Relaxed structures from a DFT study of these cases:
- a 2-atom Rh cluster on TiN(111), with a full layer of O in the places of the next N
- a single Rh adatom on TiN(111), with a full layer of O in the places of the next N
- a 3-atom Rh cluster on TiN(111), with a full layer of O in the places of the next N
- a 4-atom Rh cluster on TiN(111), with a full layer of O in the places of the next N
- a 5-atom Rh cluster on TiN(111), with a full layer of O in the places of the next N
- a 6-atom Rh cluster on TiN(111), with a full layer of O in the places of the next N

They can include metastable forms and reference structures, such as a clean host or a free molecule. Learned potentials proposed many of the starting structures, and made any amorphous part.

A slab (N36O24Rh4Ti48, net moment 1 μB), relaxed in r2SCAN+rVV10 with the first 48 atoms held:
112
Lattice="10.3475 0 0 -5.1737 8.9612 0 0 0 27.7" pbc="T T F"
O 1.725 0 2
O 6.898 0 2
O -0.862 1.494 2
O 4.311 1.494 2
O 1.725 2.987 2
O 6.898 2.987 2
O -0.862 4.481 2
O 4.311 4.481 2
O -3.449 5.974 2
O 1.725 5.974 2
O -0.862 7.468 2
O 4.311 7.468 2
Ti 3.449 0 2.95
Ti 8.623 0 2.95
Ti 0.862 1.494 2.95
Ti 6.036 1.494 2.95
Ti -1.725 2.987 2.95
Ti 3.449 2.987 2.95
Ti 0.862 4.481 2.95
Ti 6.036 4.481 2.95
Ti -1.725 5.974 2.95
Ti 3.449 5.974 2.95
Ti -4.312 7.468 2.95
Ti 0.862 7.468 2.95
N 0 0 4.17
N 5.174 0 4.17
N 2.587 1.494 4.17
N 7.761 1.494 4.17
N 0 2.987 4.17
N 5.174 2.987 4.17
N -2.587 4.481 4.17
N 2.587 4.481 4.17
N 0 5.974 4.17
N 5.174 5.974 4.17
N -2.587 7.468 4.17
N 2.587 7.468 4.17
Ti 1.725 0 5.389
Ti 6.898 0 5.389
Ti -0.862 1.494 5.389
Ti 4.311 1.494 5.389
Ti 1.725 2.987 5.389
Ti 6.898 2.987 5.389
Ti -0.862 4.481 5.389
Ti 4.311 4.481 5.389
Ti -3.449 5.974 5.389
Ti 1.725 5.974 5.389
Ti -0.862 7.468 5.389
Ti 4.311 7.468 5.389
N 3.439 0 6.595
N 8.623 0 6.607
N 0.857 1.486 6.61
N 6.045 1.492 6.61
N 3.449 2.987 6.608
N 8.619 2.979 6.61
N 0.867 4.489 6.594
N 6.041 4.472 6.595
N -1.725 5.974 6.607
N 3.445 5.983 6.61
N 0.872 7.469 6.61
N 6.03 7.475 6.61
Ti 5.145 0 7.768
Ti 2.578 1.483 7.807
Ti 0.014 3.012 7.768
Ti 5.187 2.985 7.808
Ti 2.582 4.492 7.808
Ti 7.756 4.468 7.807
Ti 5.188 5.949 7.768
Ti 0.013 5.976 7.808
Ti -2.595 7.477 7.808
Ti 10.304 0 7.87
Ti 7.782 1.456 7.87
Ti 2.608 7.505 7.87
N 1.735 0 9.044
N 6.866 0 9.044
N -0.846 1.522 9.044
N 4.304 1.492 9.047
N 1.727 2.994 9.046
N 6.893 2.996 9.044
N -0.857 4.487 9.046
N 4.316 4.475 9.046
N 1.719 5.965 9.044
N 6.901 5.967 9.046
N 4.328 7.439 9.044
N -0.87 7.469 9.046
Ti 0.828 1.497 10.211
Ti 6.051 1.463 10.211
Ti -1.705 2.96 10.211
Ti 3.469 6.002 10.211
Ti 0.876 7.499 10.211
Ti 6.002 7.465 10.211
Ti 3.457 0.001 10.323
Ti 0.858 4.474 10.324
Ti 6.033 4.488 10.323
Ti 3.45 2.987 10.352
Ti -1.725 5.975 10.352
O 5.171 0 11.225
O 2.611 1.5 11.214
O 0.001 2.99 11.225
O 5.156 3.005 11.214
O -2.593 4.505 11.214
O 2.58 4.455 11.214
O -0.018 5.955 11.214
O 5.175 5.972 11.225
O -2.562 7.461 11.214
O 0.185 0 11.375
O 7.668 1.654 11.375
O 2.494 7.307 11.375
Ti 8.623 0 11.675
Rh 10.076 0 13.594
Rh 7.898 1.258 13.594
Rh 2.724 7.704 13.594
Rh 8.624 0 15.539

A slab (N36O24Rh4Ti48, net moment 5.8 μB), relaxed in RPBE with the first 48 atoms held:
112
Lattice="10.3475 0 0 -5.1737 8.9612 0 0 0 27.7" pbc="T T F"
O 1.725 0 2
O 6.898 0 2
O -0.862 1.494 2
O 4.311 1.494 2
O 1.725 2.987 2
O 6.898 2.987 2
O -0.862 4.481 2
O 4.311 4.481 2
O -3.449 5.974 2
O 1.725 5.974 2
O -0.862 7.468 2
O 4.311 7.468 2
Ti 3.449 0 2.95
Ti 8.623 0 2.95
Ti 0.862 1.494 2.95
Ti 6.036 1.494 2.95
Ti -1.725 2.987 2.95
Ti 3.449 2.987 2.95
Ti 0.862 4.481 2.95
Ti 6.036 4.481 2.95
Ti -1.725 5.974 2.95
Ti 3.449 5.974 2.95
Ti -4.312 7.468 2.95
Ti 0.862 7.468 2.95
N 0 0 4.17
N 5.174 0 4.17
N 2.587 1.494 4.17
N 7.761 1.494 4.17
N 0 2.987 4.17
N 5.174 2.987 4.17
N -2.587 4.481 4.17
N 2.587 4.481 4.17
N 0 5.974 4.17
N 5.174 5.974 4.17
N -2.587 7.468 4.17
N 2.587 7.468 4.17
Ti 1.725 0 5.389
Ti 6.898 0 5.389
Ti -0.862 1.494 5.389
Ti 4.311 1.494 5.389
Ti 1.725 2.987 5.389
Ti 6.898 2.987 5.389
Ti -0.862 4.481 5.389
Ti 4.311 4.481 5.389
Ti -3.449 5.974 5.389
Ti 1.725 5.974 5.389
Ti -0.862 7.468 5.389
Ti 4.311 7.468 5.389
N 3.447 0.005 6.643
N 0.863 1.495 6.642
N 6.035 1.491 6.642
N -1.721 2.986 6.642
N 3.448 2.988 6.642
N 0.861 4.483 6.641
N 6.039 4.478 6.64
N -1.722 5.978 6.644
N 3.449 5.971 6.642
N -4.309 7.467 6.642
N 0.858 7.467 6.644
N 3.45 8.958 6.64
Ti 0.001 0 7.876
Ti 2.583 1.501 7.886
Ti 7.763 1.489 7.866
Ti 0.01 2.994 7.884
Ti 5.173 2.986 7.875
Ti -2.581 4.482 7.87
Ti 2.577 4.475 7.884
Ti 0.004 5.968 7.889
Ti 5.176 5.97 7.866
Ti -2.58 7.472 7.884
Ti 2.583 7.463 7.87
Ti -0.007 8.958 7.884
N 6.899 0.003 9.135
N 4.317 1.487 9.135
N 9.477 1.485 9.122
N 1.723 2.99 9.137
N 6.889 2.986 9.126
N -0.863 4.486 9.135
N 4.323 4.483 9.122
N 1.72 5.978 9.135
N 6.896 5.975 9.135
N -0.863 7.47 9.141
N 4.317 7.476 9.126
N -3.446 8.953 9.135
Ti 0.861 1.484 10.331
Ti 3.459 2.984 10.331
Ti 8.603 2.992 10.335
Ti 3.455 5.994 10.336
Ti 8.616 -0.001 10.41
Ti 6.029 1.493 10.406
Ti 0.865 4.476 10.351
Ti 6.04 4.486 10.41
Ti -1.729 5.98 10.376
Ti -4.307 7.474 10.406
Ti 0.86 7.475 10.377
Ti -1.723 8.959 10.391
O 5.175 0.008 11.374
O 7.761 1.486 11.364
O -0.051 2.95 11.407
O 5.186 2.993 11.367
O 2.645 4.506 11.407
O 7.757 4.475 11.364
O 5.18 5.971 11.364
O -2.594 7.471 11.374
O 2.594 7.468 11.364
O 5.163 8.954 11.367
O 2.584 1.498 11.465
O -0.01 5.992 11.475
Rh 2.177 2.205 13.503
Rh 0.441 5.211 13.472
Rh -0.134 2.875 13.56
Rh 2.752 4.542 13.561

A slab (N36O24Rh4Ti48, net moment 2.4 μB), relaxed in PBEsol with the first 48 atoms held:
112
Lattice="10.3475 0 0 -5.1737 8.9612 0 0 0 27.7" pbc="T T F"
O 1.725 0 2
O 6.898 0 2
O -0.862 1.494 2
O 4.311 1.494 2
O 1.725 2.987 2
O 6.898 2.987 2
O -0.862 4.481 2
O 4.311 4.481 2
O -3.449 5.974 2
O 1.725 5.974 2
O -0.862 7.468 2
O 4.311 7.468 2
Ti 3.449 0 2.95
Ti 8.623 0 2.95
Ti 0.862 1.494 2.95
Ti 6.036 1.494 2.95
Ti -1.725 2.987 2.95
Ti 3.449 2.987 2.95
Ti 0.862 4.481 2.95
Ti 6.036 4.481 2.95
Ti -1.725 5.974 2.95
Ti 3.449 5.974 2.95
Ti -4.312 7.468 2.95
Ti 0.862 7.468 2.95
N 0 0 4.17
N 5.174 0 4.17
N 2.587 1.494 4.17
N 7.761 1.494 4.17
N 0 2.987 4.17
N 5.174 2.987 4.17
N -2.587 4.481 4.17
N 2.587 4.481 4.17
N 0 5.974 4.17
N 5.174 5.974 4.17
N -2.587 7.468 4.17
N 2.587 7.468 4.17
Ti 1.725 0 5.389
Ti 6.898 0 5.389
Ti -0.862 1.494 5.389
Ti 4.311 1.494 5.389
Ti 1.725 2.987 5.389
Ti 6.898 2.987 5.389
Ti -0.862 4.481 5.389
Ti 4.311 4.481 5.389
Ti -3.449 5.974 5.389
Ti 1.725 5.974 5.389
Ti -0.862 7.468 5.389
Ti 4.311 7.468 5.389
N 3.449 0.001 6.589
N 0.863 1.498 6.598
N 6.036 1.491 6.59
N -1.717 2.988 6.598
N 3.445 2.989 6.598
N 0.862 4.481 6.602
N 6.039 4.48 6.59
N -1.717 5.976 6.598
N 3.445 5.968 6.598
N -4.309 7.467 6.59
N 0.858 7.462 6.598
N 3.449 8.959 6.59
Ti 5.168 0 7.795
Ti 2.59 1.489 7.79
Ti 7.762 1.49 7.783
Ti 0.013 2.993 7.821
Ti 5.177 2.986 7.787
Ti -2.585 4.482 7.787
Ti 2.576 4.472 7.821
Ti 0.009 5.959 7.829
Ti 5.176 5.972 7.783
Ti -2.584 7.473 7.795
Ti 2.585 7.467 7.786
Ti 5.173 8.958 7.787
N 6.901 0.008 9.017
N 4.322 1.484 9.012
N 9.474 1.481 9.007
N 6.887 2.988 9.01
N 4.329 4.484 9.006
N 6.89 5.976 9.017
N -0.866 7.474 9.014
N 4.316 7.478 9.01
N -3.446 8.948 9.013
N 1.713 3.008 9.055
N -0.846 4.485 9.052
N 1.713 5.963 9.052
Ti 0.871 1.466 10.177
Ti 3.47 2.965 10.176
Ti 8.577 3.003 10.199
Ti -1.75 5.983 10.22
Ti 3.458 6.022 10.199
Ti 0.867 7.493 10.221
Ti -1.714 8.943 10.246
Ti 8.625 0.012 10.261
Ti 6.035 1.495 10.263
Ti 6.025 4.485 10.261
Ti -4.312 7.47 10.262
Ti 0.846 4.512 10.373
O 5.172 0.026 11.191
O 7.757 1.486 11.193
O -0.076 2.868 11.23
O 5.191 2.99 11.193
O 2.733 4.484 11.229
O 7.744 4.478 11.19
O 5.183 5.973 11.194
O -2.609 7.483 11.19
O 2.598 7.481 11.19
O 5.163 8.948 11.193
O 2.607 1.46 11.279
O -0.095 6.133 11.303
Rh 0.575 5.008 12.855
Rh 2.207 2.144 13.156
Rh -0.055 2.778 13.211
Rh 2.811 4.414 13.212

A slab (N36O24Rh4Ti48, net moment 1.1 μB), relaxed in RPBE with the first 48 atoms held:
112
Lattice="10.3475 0 0 -5.1737 8.9612 0 0 0 27.7" pbc="T T F"
O 1.725 0 2
O 6.898 0 2
O -0.862 1.494 2
O 4.311 1.494 2
O 1.725 2.987 2
O 6.898 2.987 2
O -0.862 4.481 2
O 4.311 4.481 2
O -3.449 5.974 2
O 1.725 5.974 2
O -0.862 7.468 2
O 4.311 7.468 2
Ti 3.449 0 2.95
Ti 8.623 0 2.95
Ti 0.862 1.494 2.95
Ti 6.036 1.494 2.95
Ti -1.725 2.987 2.95
Ti 3.449 2.987 2.95
Ti 0.862 4.481 2.95
Ti 6.036 4.481 2.95
Ti -1.725 5.974 2.95
Ti 3.449 5.974 2.95
Ti -4.312 7.468 2.95
Ti 0.862 7.468 2.95
N 0 0 4.17
N 5.174 0 4.17
N 2.587 1.494 4.17
N 7.761 1.494 4.17
N 0 2.987 4.17
N 5.174 2.987 4.17
N -2.587 4.481 4.17
N 2.587 4.481 4.17
N 0 5.974 4.17
N 5.174 5.974 4.17
N -2.587 7.468 4.17
N 2.587 7.468 4.17
Ti 1.725 0 5.389
Ti 6.898 0 5.389
Ti -0.862 1.494 5.389
Ti 4.311 1.494 5.389
Ti 1.725 2.987 5.389
Ti 6.898 2.987 5.389
Ti -0.862 4.481 5.389
Ti 4.311 4.481 5.389
Ti -3.449 5.974 5.389
Ti 1.725 5.974 5.389
Ti -0.862 7.468 5.389
Ti 4.311 7.468 5.389
N 3.447 0.001 6.641
N 8.62 0 6.641
N 0.859 1.499 6.642
N 6.037 1.491 6.641
N -1.724 2.987 6.641
N 3.451 2.989 6.641
N 0.863 4.481 6.641
N 6.042 4.481 6.642
N -1.725 5.975 6.641
N 3.451 5.972 6.641
N -4.311 7.47 6.641
N 0.86 7.463 6.642
Ti -0.003 0.005 7.869
Ti 2.584 1.498 7.868
Ti 7.761 1.494 7.881
Ti -0.005 2.998 7.886
Ti 5.18 2.987 7.868
Ti -2.575 4.481 7.886
Ti 2.587 4.48 7.882
Ti -0.006 5.964 7.886
Ti 5.18 5.974 7.867
Ti -2.587 7.468 7.881
Ti 2.585 7.463 7.867
Ti -0.003 8.957 7.867
N 6.902 0.006 9.129
N 4.312 1.494 9.133
N 9.484 1.487 9.131
N 1.731 2.985 9.132
N 6.893 2.983 9.131
N -0.862 4.482 9.144
N 4.305 4.481 9.129
N 1.731 5.977 9.131
N 6.893 5.979 9.131
N -0.863 7.475 9.131
N 4.311 7.468 9.133
N -3.446 8.956 9.129
Ti 8.62 2.982 10.344
Ti 0.869 4.482 10.349
Ti -1.727 5.98 10.349
Ti 8.627 0.008 10.404
Ti 0.874 1.476 10.35
Ti 6.039 1.501 10.402
Ti 3.442 2.987 10.401
Ti 6.014 4.482 10.352
Ti 3.443 5.976 10.401
Ti -4.308 7.463 10.4
Ti 0.873 7.487 10.351
Ti -1.721 8.956 10.402
O 5.17 0.004 11.362
O 2.592 1.496 11.362
O 7.753 1.481 11.364
O 0.015 2.957 11.433
O 5.173 2.982 11.361
O 2.602 4.481 11.365
O 7.726 4.479 11.433
O 0.018 6.006 11.431
O 5.174 5.979 11.362
O -2.594 7.481 11.365
O 2.592 7.467 11.362
O 5.17 8.958 11.362
Rh -0.133 3.275 13.537
Rh -2.272 4.511 13.537
Rh -0.148 5.719 13.536
Rh -0.888 4.437 15.57

A slab (N36O24Rh4Ti48, net moment 1.1 μB), relaxed in PBEsol with the first 48 atoms held:
112
Lattice="10.3475 0 0 -5.1737 8.9612 0 0 0 27.7" pbc="T T F"
O 1.725 0 2
O 6.898 0 2
O -0.862 1.494 2
O 4.311 1.494 2
O 1.725 2.987 2
O 6.898 2.987 2
O -0.862 4.481 2
O 4.311 4.481 2
O -3.449 5.974 2
O 1.725 5.974 2
O -0.862 7.468 2
O 4.311 7.468 2
Ti 3.449 0 2.95
Ti 8.623 0 2.95
Ti 0.862 1.494 2.95
Ti 6.036 1.494 2.95
Ti -1.725 2.987 2.95
Ti 3.449 2.987 2.95
Ti 0.862 4.481 2.95
Ti 6.036 4.481 2.95
Ti -1.725 5.974 2.95
Ti 3.449 5.974 2.95
Ti -4.312 7.468 2.95
Ti 0.862 7.468 2.95
N 0 0 4.17
N 5.174 0 4.17
N 2.587 1.494 4.17
N 7.761 1.494 4.17
N 0 2.987 4.17
N 5.174 2.987 4.17
N -2.587 4.481 4.17
N 2.587 4.481 4.17
N 0 5.974 4.17
N 5.174 5.974 4.17
N -2.587 7.468 4.17
N 2.587 7.468 4.17
Ti 1.725 0 5.389
Ti 6.898 0 5.389
Ti -0.862 1.494 5.389
Ti 4.311 1.494 5.389
Ti 1.725 2.987 5.389
Ti 6.898 2.987 5.389
Ti -0.862 4.481 5.389
Ti 4.311 4.481 5.389
Ti -3.449 5.974 5.389
Ti 1.725 5.974 5.389
Ti -0.862 7.468 5.389
Ti 4.311 7.468 5.389
N 3.447 0 6.594
N 8.621 0 6.594
N 0.859 1.499 6.596
N 6.037 1.492 6.594
N -1.724 2.988 6.596
N 3.45 2.989 6.594
N 0.862 4.481 6.596
N 6.042 4.481 6.596
N -1.724 5.974 6.596
N 3.45 5.972 6.594
N -4.311 7.47 6.594
N 0.859 7.462 6.596
Ti -0.003 0.003 7.789
Ti 2.585 1.497 7.789
Ti 7.761 1.495 7.802
Ti -0.005 2.997 7.811
Ti 5.178 2.987 7.789
Ti -2.576 4.481 7.811
Ti 2.585 4.481 7.803
Ti -0.006 5.965 7.812
Ti 5.178 5.975 7.788
Ti -2.586 7.467 7.803
Ti 2.586 7.464 7.788
Ti -0.003 8.959 7.788
N 6.904 0.009 9.018
N 4.312 1.494 9.023
N 9.483 1.488 9.023
N 1.731 2.986 9.024
N 6.894 2.982 9.023
N -0.862 4.481 9.042
N 4.301 4.481 9.018
N 1.731 5.975 9.023
N 6.894 5.979 9.024
N -0.865 7.474 9.023
N 4.311 7.468 9.023
N -3.444 8.952 9.018
Ti 0.879 1.465 10.209
Ti 8.617 2.977 10.218
Ti 0.875 4.48 10.222
Ti 6.002 4.481 10.21
Ti -1.731 5.985 10.221
Ti 0.879 7.498 10.209
Ti 8.629 0.007 10.263
Ti 6.038 1.502 10.262
Ti 3.441 2.985 10.261
Ti 3.442 5.977 10.261
Ti 6.038 7.46 10.261
Ti -1.719 8.956 10.262
O 5.171 0.004 11.191
O 2.592 1.494 11.192
O 7.752 1.479 11.199
O 0.028 2.938 11.248
O 5.171 2.983 11.192
O 2.603 4.481 11.199
O 7.704 4.48 11.248
O 0.028 6.024 11.246
O 5.172 5.978 11.192
O -2.595 7.482 11.199
O 2.592 7.468 11.192
O 5.171 8.957 11.192
Rh -0.161 3.285 13.256
Rh -2.251 4.492 13.257
Rh -0.161 5.698 13.257
Rh -0.857 4.492 15.245

A slab (N36O24Rh5Ti48, net moment 6.3 μB), relaxed in r2SCAN+rVV10 with the first 48 atoms held:
113
Lattice="10.3475 0 0 -5.1737 8.9612 0 0 0 27.7" pbc="T T F"
O 1.725 0 2
O 6.898 0 2
O -0.862 1.494 2
O 4.311 1.494 2
O 1.725 2.987 2
O 6.898 2.987 2
O -0.862 4.481 2
O 4.311 4.481 2
O -3.449 5.974 2
O 1.725 5.974 2
O -0.862 7.468 2
O 4.311 7.468 2
Ti 3.449 0 2.95
Ti 8.623 0 2.95
Ti 0.862 1.494 2.95
Ti 6.036 1.494 2.95
Ti -1.725 2.987 2.95
Ti 3.449 2.987 2.95
Ti 0.862 4.481 2.95
Ti 6.036 4.481 2.95
Ti -1.725 5.974 2.95
Ti 3.449 5.974 2.95
Ti -4.312 7.468 2.95
Ti 0.862 7.468 2.95
N 0 0 4.17
N 5.174 0 4.17
N 2.587 1.494 4.17
N 7.761 1.494 4.17
N 0 2.987 4.17
N 5.174 2.987 4.17
N -2.587 4.481 4.17
N 2.587 4.481 4.17
N 0 5.974 4.17
N 5.174 5.974 4.17
N -2.587 7.468 4.17
N 2.587 7.468 4.17
Ti 1.725 0 5.389
Ti 6.898 0 5.389
Ti -0.862 1.494 5.389
Ti 4.311 1.494 5.389
Ti 1.725 2.987 5.389
Ti 6.898 2.987 5.389
Ti -0.862 4.481 5.389
Ti 4.311 4.481 5.389
Ti -3.449 5.974 5.389
Ti 1.725 5.974 5.389
Ti -0.862 7.468 5.389
Ti 4.311 7.468 5.389
N 3.451 0.001 6.611
N 8.625 0.002 6.613
N 0.863 1.493 6.612
N 6.035 1.498 6.612
N -1.725 2.99 6.609
N 3.446 2.986 6.613
N 0.865 4.483 6.61
N 6.031 4.482 6.614
N -1.721 5.978 6.611
N 3.451 5.973 6.615
N -4.311 7.466 6.612
N 0.869 7.471 6.611
Ti 5.182 0.002 7.832
Ti 2.585 1.488 7.828
Ti 7.759 1.5 7.822
Ti -0.002 2.994 7.821
Ti 5.164 2.993 7.834
Ti -2.589 4.488 7.814
Ti 2.591 4.478 7.842
Ti 0.008 5.98 7.822
Ti 5.173 5.983 7.846
Ti -2.588 7.476 7.836
Ti 2.597 7.47 7.831
Ti -5.166 8.954 7.839
N -0.86 7.465 9.05
N 1.729 0.001 9.062
N 6.887 0.005 9.06
N 4.317 1.503 9.065
N 9.477 1.505 9.05
N 1.732 3.001 9.06
N 6.902 2.982 9.062
N -0.854 4.469 9.056
N 4.316 4.481 9.068
N 1.72 5.973 9.066
N 6.899 5.968 9.058
N 4.307 7.465 9.069
Ti 3.462 0.012 10.249
Ti 8.602 0.006 10.242
Ti 0.878 1.524 10.229
Ti -1.712 5.946 10.248
Ti 6.034 1.488 10.327
Ti -1.72 2.986 10.324
Ti 3.463 3.009 10.302
Ti 0.87 4.489 10.327
Ti 6.05 4.462 10.281
Ti 3.447 5.962 10.267
Ti -4.312 7.475 10.253
Ti 0.833 7.468 10.282
O -0.018 0.055 11.238
O 7.757 1.507 11.245
O -0.007 2.99 11.247
O -2.58 4.478 11.245
O 5.176 0.001 11.254
O 2.585 1.506 11.332
O 5.178 2.978 11.251
O 2.575 4.474 11.258
O 5.195 5.94 11.32
O -0.003 5.97 11.251
O -2.542 7.433 11.27
O 2.55 7.469 11.308
Rh 5.525 6.733 13.245
Rh 3.245 7.564 13.228
Rh -0.103 0.23 13.342
Rh 2.222 0.724 13.266
Rh -2.504 7.324 13.336

A slab (N36O24Rh5Ti48, net moment 6.4 μB), relaxed in r2SCAN+rVV10 with the first 48 atoms held:
113
Lattice="10.3475 0 0 -5.1737 8.9612 0 0 0 27.7" pbc="T T F"
O 1.725 0 2
O 6.898 0 2
O -0.862 1.494 2
O 4.311 1.494 2
O 1.725 2.987 2
O 6.898 2.987 2
O -0.862 4.481 2
O 4.311 4.481 2
O -3.449 5.974 2
O 1.725 5.974 2
O -0.862 7.468 2
O 4.311 7.468 2
Ti 3.449 0 2.95
Ti 8.623 0 2.95
Ti 0.862 1.494 2.95
Ti 6.036 1.494 2.95
Ti -1.725 2.987 2.95
Ti 3.449 2.987 2.95
Ti 0.862 4.481 2.95
Ti 6.036 4.481 2.95
Ti -1.725 5.974 2.95
Ti 3.449 5.974 2.95
Ti -4.312 7.468 2.95
Ti 0.862 7.468 2.95
N 0 0 4.17
N 5.174 0 4.17
N 2.587 1.494 4.17
N 7.761 1.494 4.17
N 0 2.987 4.17
N 5.174 2.987 4.17
N -2.587 4.481 4.17
N 2.587 4.481 4.17
N 0 5.974 4.17
N 5.174 5.974 4.17
N -2.587 7.468 4.17
N 2.587 7.468 4.17
Ti 1.725 0 5.389
Ti 6.898 0 5.389
Ti -0.862 1.494 5.389
Ti 4.311 1.494 5.389
Ti 1.725 2.987 5.389
Ti 6.898 2.987 5.389
Ti -0.862 4.481 5.389
Ti 4.311 4.481 5.389
Ti -3.449 5.974 5.389
Ti 1.725 5.974 5.389
Ti -0.862 7.468 5.389
Ti 4.311 7.468 5.389
N 3.446 0.003 6.612
N 8.622 -0.001 6.609
N 0.862 1.496 6.611
N 6.035 1.491 6.611
N -1.722 2.987 6.613
N 3.451 2.988 6.611
N 0.862 4.484 6.612
N 6.043 4.479 6.612
N -1.723 5.978 6.615
N 3.452 5.973 6.612
N -4.308 7.468 6.609
N 0.858 7.468 6.614
Ti 5.163 0 7.832
Ti 2.583 1.503 7.829
Ti 7.759 1.489 7.824
Ti 0.005 2.997 7.844
Ti 5.179 2.988 7.828
Ti -2.573 4.481 7.836
Ti 2.587 4.476 7.833
Ti -0.001 5.969 7.845
Ti 5.183 5.97 7.819
Ti -2.586 7.476 7.843
Ti 2.584 7.466 7.813
Ti 5.172 8.957 7.822
N 4.315 4.484 9.047
N 6.902 0.007 9.061
N 4.316 1.488 9.064
N 9.476 1.486 9.052
N 1.73 2.99 9.06
N 6.89 2.985 9.06
N -0.865 4.487 9.072
N 1.725 5.982 9.057
N 6.893 5.978 9.065
N -0.859 7.47 9.068
N 4.318 7.48 9.052
N -3.443 8.95 9.06
Ti 0.878 1.468 10.225
Ti 3.461 6.014 10.248
Ti 8.633 0.017 10.324
Ti 6.036 1.512 10.324
Ti 3.459 2.984 10.252
Ti 8.607 2.991 10.252
Ti 0.858 4.482 10.253
Ti 6.005 4.492 10.284
Ti -1.723 5.992 10.271
Ti -4.3 7.471 10.325
Ti 0.879 7.5 10.283
Ti -1.709 8.95 10.304
O 5.177 0.01 11.25
O 7.754 1.48 11.249
O -0.013 2.928 11.24
O 5.169 5.977 11.249
O 2.594 7.469 11.243
O 5.165 8.954 11.249
O 2.589 1.48 11.331
O 5.175 2.988 11.253
O 2.636 4.522 11.263
O 7.713 4.481 11.306
O 0.024 6.012 11.321
O -2.597 7.473 11.257
Rh -1.897 4.356 13.212
Rh 2.266 2.301 13.254
Rh -0.065 2.751 13.345
Rh 2.687 4.666 13.331
Rh 0.361 5.225 13.258

A slab (N36O24Rh5Ti48, net moment 6.3 μB), relaxed in r2SCAN+rVV10 with the first 48 atoms held:
113
Lattice="10.3475 0 0 -5.1737 8.9612 0 0 0 27.7" pbc="T T F"
O 1.725 0 2
O 6.898 0 2
O -0.862 1.494 2
O 4.311 1.494 2
O 1.725 2.987 2
O 6.898 2.987 2
O -0.862 4.481 2
O 4.311 4.481 2
O -3.449 5.974 2
O 1.725 5.974 2
O -0.862 7.468 2
O 4.311 7.468 2
Ti 3.449 0 2.95
Ti 8.623 0 2.95
Ti 0.862 1.494 2.95
Ti 6.036 1.494 2.95
Ti -1.725 2.987 2.95
Ti 3.449 2.987 2.95
Ti 0.862 4.481 2.95
Ti 6.036 4.481 2.95
Ti -1.725 5.974 2.95
Ti 3.449 5.974 2.95
Ti -4.312 7.468 2.95
Ti 0.862 7.468 2.95
N 0 0 4.17
N 5.174 0 4.17
N 2.587 1.494 4.17
N 7.761 1.494 4.17
N 0 2.987 4.17
N 5.174 2.987 4.17
N -2.587 4.481 4.17
N 2.587 4.481 4.17
N 0 5.974 4.17
N 5.174 5.974 4.17
N -2.587 7.468 4.17
N 2.587 7.468 4.17
Ti 1.725 0 5.389
Ti 6.898 0 5.389
Ti -0.862 1.494 5.389
Ti 4.311 1.494 5.389
Ti 1.725 2.987 5.389
Ti 6.898 2.987 5.389
Ti -0.862 4.481 5.389
Ti 4.311 4.481 5.389
Ti -3.449 5.974 5.389
Ti 1.725 5.974 5.389
Ti -0.862 7.468 5.389
Ti 4.311 7.468 5.389
N 3.453 0 6.609
N 8.623 0.003 6.612
N 0.862 1.49 6.614
N 6.039 1.498 6.612
N 3.452 2.987 6.61
N 8.619 2.988 6.613
N 0.863 4.478 6.608
N 6.035 4.485 6.61
N -1.723 5.973 6.61
N 3.45 5.976 6.613
N -4.311 7.469 6.613
N 0.867 7.467 6.612
Ti 5.182 0.002 7.82
Ti 2.593 1.49 7.816
Ti 7.763 1.492 7.84
Ti -0.002 2.985 7.819
Ti 5.178 2.995 7.831
Ti 2.586 4.478 7.824
Ti 7.755 4.483 7.831
Ti 0.004 5.969 7.816
Ti 5.172 5.98 7.835
Ti -2.58 7.469 7.824
Ti 2.6 7.474 7.84
Ti 5.165 8.955 7.837
N 1.736 0.002 9.049
N 1.719 5.966 9.05
N 6.9 0.007 9.063
N 4.304 1.495 9.06
N 9.481 1.496 9.063
N 1.732 3 9.051
N 6.901 2.985 9.063
N -0.858 4.488 9.06
N 4.315 4.473 9.061
N -3.442 5.968 9.061
N -0.875 7.469 9.052
N 4.309 7.475 9.073
Ti 0.876 1.539 10.248
Ti 3.456 5.957 10.246
Ti -4.295 7.457 10.246
Ti 0.826 7.483 10.243
Ti 3.45 0.013 10.32
Ti 8.617 0.018 10.288
Ti 6.024 1.502 10.279
Ti -1.718 3.009 10.279
Ti 3.456 2.998 10.316
Ti 0.862 4.494 10.318
Ti 6.05 4.467 10.294
Ti -1.728 5.981 10.317
O 0.062 0.029 11.248
O 2.585 1.486 11.246
O 0.005 2.987 11.24
O 5.165 2.989 11.247
O -2.584 4.49 11.247
O 2.573 4.472 11.249
O 0.006 5.97 11.247
O 2.532 7.428 11.249
O -2.575 7.476 11.248
O -0.003 8.956 11.24
O 7.734 1.542 11.328
O 5.192 5.943 11.316
Rh 8.232 0.681 13.185
Rh 4.804 6.606 13.288
Rh 2.46 7.241 13.296
Rh -4.913 8.949 13.295
Rh 3.885 8.205 15.081
